Relaxed structures from a DFT study of Al(EtCp)(CH3)2 adsorbed on Al/Ni-terminated NiAl(110)

They can include metastable forms and reference structures, such as a clean host or a free molecule. Learned potentials proposed many of the starting structures, and made any amorphous part.

A slab (Al57C9H15Ni56), relaxed in rev-vdW-DF2 with the first 56 atoms held:
137
Lattice="14.112 0 0 -4.704 11.6418 0 0 0 25" pbc="T T F"
Ni 0 0 6
Ni 7.056 0 6
Al 4.704 0.832 6
Al 11.76 0.832 6
Ni 2.352 1.663 6
Ni 9.408 1.663 6
Al 0 2.495 6
Al 7.056 2.495 6
Ni 4.704 3.326 6
Ni 11.76 3.326 6
Al 2.352 4.158 6
Al 9.408 4.158 6
Ni 0 4.989 6
Ni 7.056 4.989 6
Al -2.352 5.821 6
Al 4.704 5.821 6
Ni 2.352 6.652 6
Ni 9.408 6.652 6
Al 0 7.484 6
Al 7.056 7.484 6
Ni -2.352 8.316 6
Ni 4.704 8.316 6
Al 2.352 9.147 6
Al 9.408 9.147 6
Ni 0 9.979 6
Ni 7.056 9.979 6
Al -2.352 10.81 6
Al 4.704 10.81 6
Ni 3.528 0 8.037
Ni 10.584 0 8.037
Al 1.176 0.832 8.037
Al 8.232 0.832 8.037
Ni 5.88 1.663 8.037
Ni 12.936 1.663 8.037
Al 3.528 2.495 8.037
Al 10.584 2.495 8.037
Ni 1.176 3.326 8.037
Ni 8.232 3.326 8.037
Al -1.176 4.158 8.037
Al 5.88 4.158 8.037
Ni 3.528 4.989 8.037
Ni 10.584 4.989 8.037
Al 1.176 5.821 8.037
Al 8.232 5.821 8.037
Ni -1.176 6.652 8.037
Ni 5.88 6.652 8.037
Al 3.528 7.484 8.037
Al 10.584 7.484 8.037
Ni 1.176 8.316 8.037
Ni 8.232 8.316 8.037
Al -1.176 9.147 8.037
Al 5.88 9.147 8.037
Ni -3.528 9.979 8.037
Ni 3.528 9.979 8.037
Al 1.176 10.81 8.037
Al 8.232 10.81 8.037
Ni 2.347 1.647 10.021
Ni 11.779 3.338 10.024
Ni 0.001 4.973 10.039
Al 4.711 5.823 10.038
Ni 2.353 6.63 10.039
Ni 9.421 6.656 10.017
Ni -2.351 8.314 10.042
Ni 4.71 8.309 10.044
Ni -0.021 9.959 10.02
Ni 7.065 9.983 10.037
Al 4.709 10.808 10.049
Ni -4.7 11.64 10.047
Ni 7.029 0.018 10.086
Al 4.701 0.828 10.089
Al 11.772 0.832 10.056
Ni 9.405 1.697 10.082
Al 0.006 2.487 10.063
Ni 4.743 3.323 10.12
Al 2.358 4.146 10.066
Al 9.408 4.161 10.103
Ni 7.052 4.96 10.115
Al -2.339 5.828 10.055
Al -0.004 7.469 10.061
Al 7.063 7.483 10.071
Al 2.341 9.137 10.056
Al 9.411 9.146 10.07
Al -2.363 10.8 10.058
Al 7.07 2.493 10.159
Ni 12.97 1.644 11.992
Ni 1.167 3.309 11.989
Ni 10.665 5.018 11.983
Ni 3.555 5.051 11.992
Ni -1.172 6.641 11.999
Ni 5.838 6.661 11.999
Ni 1.142 8.274 11.988
Ni 8.245 8.331 11.999
Ni -3.525 9.973 12.001
Ni 3.533 9.967 11.966
Ni -1.224 11.586 11.984
Ni 5.904 11.633 11.973
Al 8.274 0.779 12.107
Al 3.483 2.48 12.107
Al 10.685 2.485 12.121
Al 8.271 5.866 12.109
Al 3.492 7.516 12.146
Al 1.14 10.713 12.116
Al 1.184 0.82 12.217
Ni 5.85 1.556 12.162
Ni 8.367 3.339 12.224
Al -1.143 4.149 12.206
Al 5.88 4.174 12.218
Al 1.177 5.801 12.185
Al 10.589 7.488 12.202
Al -1.19 9.123 12.212
Al 5.884 9.159 12.174
Al 8.24 10.806 12.203
C 6.909 1.418 14.031
C 5.752 2.267 14.119
C 8.115 2.291 14.088
C 7.7 3.656 14.249
Al 4.599 5.554 14.231
C 6.199 3.68 14.293
H 10.492 4.515 14.416
H 6.928 0.417 14.467
H 9.048 1.917 14.516
H 4.824 1.92 14.578
H 8.265 5.692 14.731
H 6.495 7.328 14.881
H 2.873 3.685 15.004
C 8.431 4.667 15.115
H 5.841 4.114 15.247
C 5.565 6.927 15.306
C 9.915 4.437 15.354
C 3.231 4.657 15.373
H 2.344 5.31 15.444
H 4.88 7.782 15.451
H 10.113 3.448 15.796
H 10.309 5.197 16.045
H 7.908 4.658 16.092
H 5.783 6.515 16.308
H 3.626 4.529 16.397

A slab (Al57C9H15Ni56), relaxed in rev-vdW-DF2 with the first 56 atoms held:
137
Lattice="14.112 0 0 -4.704 11.6418 0 0 0 25" pbc="T T F"
Ni 0 0 6
Ni 7.056 0 6
Al 4.704 0.832 6
Al 11.76 0.832 6
Ni 2.352 1.663 6
Ni 9.408 1.663 6
Al 0 2.495 6
Al 7.056 2.495 6
Ni 4.704 3.326 6
Ni 11.76 3.326 6
Al 2.352 4.158 6
Al 9.408 4.158 6
Ni 0 4.989 6
Ni 7.056 4.989 6
Al -2.352 5.821 6
Al 4.704 5.821 6
Ni 2.352 6.652 6
Ni 9.408 6.652 6
Al 0 7.484 6
Al 7.056 7.484 6
Ni -2.352 8.316 6
Ni 4.704 8.316 6
Al 2.352 9.147 6
Al 9.408 9.147 6
Ni 0 9.979 6
Ni 7.056 9.979 6
Al -2.352 10.81 6
Al 4.704 10.81 6
Ni 3.528 0 8.037
Ni 10.584 0 8.037
Al 1.176 0.832 8.037
Al 8.232 0.832 8.037
Ni 5.88 1.663 8.037
Ni 12.936 1.663 8.037
Al 3.528 2.495 8.037
Al 10.584 2.495 8.037
Ni 1.176 3.326 8.037
Ni 8.232 3.326 8.037
Al -1.176 4.158 8.037
Al 5.88 4.158 8.037
Ni 3.528 4.989 8.037
Ni 10.584 4.989 8.037
Al 1.176 5.821 8.037
Al 8.232 5.821 8.037
Ni -1.176 6.652 8.037
Ni 5.88 6.652 8.037
Al 3.528 7.484 8.037
Al 10.584 7.484 8.037
Ni 1.176 8.316 8.037
Ni 8.232 8.316 8.037
Al -1.176 9.147 8.037
Al 5.88 9.147 8.037
Ni -3.528 9.979 8.037
Ni 3.528 9.979 8.037
Al 1.176 10.81 8.037
Al 8.232 10.81 8.037
Ni 7.06 -0.001 10.044
Al 11.751 0.822 10.036
Ni 9.407 1.665 10.043
Ni 4.719 3.346 10.006
Ni 11.767 3.306 10.042
Ni 7.058 4.99 10.044
Ni 2.358 6.648 10.033
Ni 9.406 6.653 10.044
Ni -2.351 8.309 10.037
Ni 4.702 8.318 10.041
Ni 0.007 9.973 10.028
Ni -0.004 0.013 10.063
Al 4.71 0.833 10.054
Ni 2.321 1.648 10.119
Al 7.057 2.494 10.061
Al 2.336 4.142 10.111
Al 9.407 4.164 10.064
Ni 0.005 4.976 10.06
Al -2.348 5.817 10.062
Al 4.713 5.832 10.06
Al 0.003 7.481 10.071
Al 7.055 7.484 10.068
Al 2.355 9.146 10.072
Al 9.409 9.143 10.063
Ni 7.056 9.984 10.051
Al -2.356 10.804 10.067
Al 4.701 10.809 10.07
Al 0.013 2.495 10.15
Ni 3.531 -0.001 11.959
Ni 10.597 0.012 11.995
Ni 12.812 1.598 12.024
Ni 5.904 1.656 11.985
Ni 8.22 3.33 11.981
Ni 3.569 5.025 11.978
Ni 10.58 5.005 11.983
Ni -1.174 6.635 11.993
Ni 5.883 6.657 11.998
Ni 1.178 8.332 11.994
Ni 8.23 8.306 11.991
Ni -3.524 9.967 11.985
Ni 3.532 9.984 12.001
Al 3.611 2.518 12.069
Al 1.189 5.852 12.147
Al 8.238 0.828 12.193
Al 10.544 2.531 12.178
Ni 1.192 3.331 12.192
Al -1.198 4.133 12.159
Al 5.888 4.162 12.208
Al 8.232 5.82 12.202
Al 3.53 7.496 12.204
Al 10.59 7.485 12.2
Al -1.175 9.144 12.192
Al 5.876 9.145 12.186
Al 1.172 10.814 12.194
Al 8.245 10.778 12.171
Al 1.125 0.804 12.34
Al 11.891 1.066 14.32
H 2.723 1.136 14.392
H 2.162 3.759 14.429
C 1.72 1.551 14.514
C 1.402 2.979 14.484
H -1.154 4.781 14.698
H 9.544 2.052 15.024
H 10.691 3.405 14.974
H 1.133 5.807 14.998
H 7.828 10.171 14.957
C 0.673 0.887 15.172
C 10.594 2.333 15.203
C 0.167 3.147 15.162
H 6.109 10.533 15.189
C 7.124 10.954 15.282
H -4.076 11.46 15.376
C -0.307 1.855 15.529
C -0.493 4.439 15.526
C 0.483 5.568 15.857
H -0.059 6.489 16.115
H 13.034 1.697 16.286
H 10.771 2.212 16.289
H -1.176 4.263 16.373
H 7.308 11.136 16.357
H 1.135 5.294 16.7

A slab (Al57C9H15Ni56), relaxed in rev-vdW-DF2 with the first 56 atoms held:
137
Lattice="14.112 0 0 -4.704 11.6418 0 0 0 25" pbc="T T F"
Ni 0 0 6
Ni 7.056 0 6
Al 4.704 0.832 6
Al 11.76 0.832 6
Ni 2.352 1.663 6
Ni 9.408 1.663 6
Al 0 2.495 6
Al 7.056 2.495 6
Ni 4.704 3.326 6
Ni 11.76 3.326 6
Al 2.352 4.158 6
Al 9.408 4.158 6
Ni 0 4.989 6
Ni 7.056 4.989 6
Al -2.352 5.821 6
Al 4.704 5.821 6
Ni 2.352 6.652 6
Ni 9.408 6.652 6
Al 0 7.484 6
Al 7.056 7.484 6
Ni -2.352 8.316 6
Ni 4.704 8.316 6
Al 2.352 9.147 6
Al 9.408 9.147 6
Ni 0 9.979 6
Ni 7.056 9.979 6
Al -2.352 10.81 6
Al 4.704 10.81 6
Ni 3.528 0 8.037
Ni 10.584 0 8.037
Al 1.176 0.832 8.037
Al 8.232 0.832 8.037
Ni 5.88 1.663 8.037
Ni 12.936 1.663 8.037
Al 3.528 2.495 8.037
Al 10.584 2.495 8.037
Ni 1.176 3.326 8.037
Ni 8.232 3.326 8.037
Al -1.176 4.158 8.037
Al 5.88 4.158 8.037
Ni 3.528 4.989 8.037
Ni 10.584 4.989 8.037
Al 1.176 5.821 8.037
Al 8.232 5.821 8.037
Ni -1.176 6.652 8.037
Ni 5.88 6.652 8.037
Al 3.528 7.484 8.037
Al 10.584 7.484 8.037
Ni 1.176 8.316 8.037
Ni 8.232 8.316 8.037
Al -1.176 9.147 8.037
Al 5.88 9.147 8.037
Ni -3.528 9.979 8.037
Ni 3.528 9.979 8.037
Al 1.176 10.81 8.037
Al 8.232 10.81 8.037
Ni 0 0.009 10.034
Ni 2.352 1.655 10.047
Ni 4.699 3.32 10.037
Ni 11.785 3.338 10.008
Ni 0.002 4.993 10.042
Ni 7.057 4.998 10.028
Ni 2.35 6.647 10.042
Ni 9.407 6.663 10.044
Ni -2.353 8.318 10.042
Ni 4.685 8.325 10.046
Al 2.338 9.137 10.034
Al 4.702 0.832 10.062
Al 11.742 0.825 10.11
Ni 9.386 1.642 10.113
Al 0.012 2.501 10.061
Al 7.052 2.492 10.066
Al 2.348 4.152 10.065
Al 9.416 4.167 10.054
Al -2.349 5.828 10.071
Al 4.706 5.814 10.064
Al -0.003 7.482 10.071
Al 7.055 7.492 10.062
Al 9.405 9.153 10.071
Ni 0.005 9.977 10.053
Ni 7.041 9.994 10.072
Al -2.354 10.809 10.067
Al 4.704 10.82 10.147
Ni 2.361 11.63 10.054
Ni 3.524 0.001 11.99
Ni 5.872 1.67 11.983
Ni 12.982 1.694 11.979
Ni 1.183 3.329 11.999
Ni 8.238 3.33 11.959
Ni 3.522 4.965 11.983
Ni 10.586 5.019 11.991
Ni 5.895 6.637 11.978
Ni -1.173 6.661 12.001
Ni 1.193 8.32 11.999
Ni 8.218 8.318 11.998
Ni 3.412 9.887 12.019
Ni -3.512 9.98 11.994
Al 10.633 2.562 12.068
Al 1.184 0.832 12.21
Al 3.53 2.49 12.204
Al -1.169 4.172 12.206
Al 5.884 4.153 12.187
Al 1.174 5.819 12.19
Al 8.233 5.818 12.196
Al 3.55 7.427 12.174
Al 10.58 7.498 12.199
Al -1.178 9.145 12.188
Al 5.855 9.119 12.163
Al 1.153 10.836 12.166
Al 8.276 10.809 12.157
Ni 5.891 11.629 12.18
Al 8.198 0.807 12.325
Al 2.623 9.124 14.315
C 10.276 0.266 14.408
H 11.298 0.648 14.351
C 9.099 1.124 14.546
H 9.12 2.21 14.451
H 6.034 0.792 14.859
H 4.646 7.427 14.93
H 3.087 6.581 14.963
H 0.292 10.26 15.037
C 5.246 10.681 15.03
H 7.062 3.055 15.114
H 0.286 8.491 15.141
C 8.101 0.419 15.245
C 3.575 7.551 15.153
H 5.931 9.845 15.175
C 0.907 9.388 15.305
C 3.908 10.744 15.496
C 6.773 0.962 15.67
C 6.79 2.457 15.998
H 3.481 7.738 16.24
H 5.794 2.79 16.325
H 3.501 10.083 16.265
H 1.121 9.447 16.388
H 6.406 0.38 16.53
H 7.511 2.683 16.798

A slab (Al57C9H15Ni56), relaxed in rev-vdW-DF2 with the first 56 atoms held:
137
Lattice="14.112 0 0 -4.704 11.6418 0 0 0 25" pbc="T T F"
Ni 0 0 6
Ni 7.056 0 6
Al 4.704 0.832 6
Al 11.76 0.832 6
Ni 2.352 1.663 6
Ni 9.408 1.663 6
Al 0 2.495 6
Al 7.056 2.495 6
Ni 4.704 3.326 6
Ni 11.76 3.326 6
Al 2.352 4.158 6
Al 9.408 4.158 6
Ni 0 4.989 6
Ni 7.056 4.989 6
Al -2.352 5.821 6
Al 4.704 5.821 6
Ni 2.352 6.652 6
Ni 9.408 6.652 6
Al 0 7.484 6
Al 7.056 7.484 6
Ni -2.352 8.316 6
Ni 4.704 8.316 6
Al 2.352 9.147 6
Al 9.408 9.147 6
Ni 0 9.979 6
Ni 7.056 9.979 6
Al -2.352 10.81 6
Al 4.704 10.81 6
Ni 3.528 0 8.037
Ni 10.584 0 8.037
Al 1.176 0.832 8.037
Al 8.232 0.832 8.037
Ni 5.88 1.663 8.037
Ni 12.936 1.663 8.037
Al 3.528 2.495 8.037
Al 10.584 2.495 8.037
Ni 1.176 3.326 8.037
Ni 8.232 3.326 8.037
Al -1.176 4.158 8.037
Al 5.88 4.158 8.037
Ni 3.528 4.989 8.037
Ni 10.584 4.989 8.037
Al 1.176 5.821 8.037
Al 8.232 5.821 8.037
Ni -1.176 6.652 8.037
Ni 5.88 6.652 8.037
Al 3.528 7.484 8.037
Al 10.584 7.484 8.037
Ni 1.176 8.316 8.037
Ni 8.232 8.316 8.037
Al -1.176 9.147 8.037
Al 5.88 9.147 8.037
Ni -3.528 9.979 8.037
Ni 3.528 9.979 8.037
Al 1.176 10.81 8.037
Al 8.232 10.81 8.037
Ni 14.107 0.007 10.036
Ni 2.348 1.662 10.045
Ni 9.412 1.668 10.042
Ni 4.699 3.327 10.022
Ni 11.765 3.33 10.048
Ni -0.008 5.003 10.029
Ni 7.057 4.994 10.047
Ni 9.418 6.66 10.022
Ni -2.345 8.309 10.039
Ni -0.01 9.97 10.042
Ni 2.365 11.616 10.04
Al 4.701 0.835 10.057
Al 11.762 0.839 10.065
Al -0.001 2.501 10.071
Al 7.059 2.492 10.058
Al 2.341 4.15 10.05
Al 9.409 4.159 10.07
Al 4.714 5.83 10.088
Al 11.755 5.818 10.055
Ni 2.348 6.658 10.068
Al 0.028 7.506 10.139
Al 7.043 7.482 10.093
Ni 4.701 8.334 10.101
Al 2.314 9.123 10.113
Al 9.417 9.156 10.051
Ni 7.048 9.976 10.061
Al -2.361 10.813 10.061
Al 4.708 10.82 10.07
Ni 3.508 0.005 11.983
Ni 10.592 0.041 11.992
Ni 5.882 1.681 11.973
Ni 12.934 1.677 11.999
Ni 1.176 3.31 12
Ni 8.223 3.332 11.993
Ni 3.492 4.96 11.966
Ni 10.6 4.992 11.994
Ni -1.225 6.628 11.976
Ni 8.263 8.348 11.958
Ni -3.549 9.985 11.993
Ni 3.507 9.973 12.016
Al 5.864 4.138 12.146
Al 1.159 5.779 12.138
Al 8.276 5.823 12.142
Ni 5.889 6.672 12.084
Al 3.537 7.462 12.147
Al -1.215 9.168 12.142
Al 1.139 10.865 12.093
Al 1.168 0.83 12.198
Al 8.229 0.834 12.181
Al 3.53 2.49 12.197
Al 10.578 2.512 12.199
Al -1.169 4.156 12.21
Al 10.577 7.491 12.211
Al 8.233 10.837 12.176
Al 5.868 9.217 12.273
Ni 1.194 8.316 12.411
H 6.141 6.347 14.123
Al 2.492 9.471 14.171
C 5.562 7.238 14.417
H -0.15 7.744 14.428
C 0.932 7.908 14.502
H 7.175 8.793 14.578
C 6.119 8.544 14.683
H 1.391 6.955 14.8
C 4.257 7.207 14.919
H 3.615 6.328 14.952
H 0.832 11.266 15.083
H 4.939 11.395 15.061
H 7.192 0.222 15.249
H 7.399 11.061 15.241
C 1.861 10.963 15.341
H 0.995 8.581 15.388
C 5.163 9.308 15.368
C 3.966 8.502 15.478
C 5.33 10.714 15.847
C 6.777 11.106 16.149
H 3.258 8.636 16.303
H 1.858 10.665 16.405
H 11.53 0.497 16.521
H 4.69 10.879 16.729
H 7.224 10.443 16.904
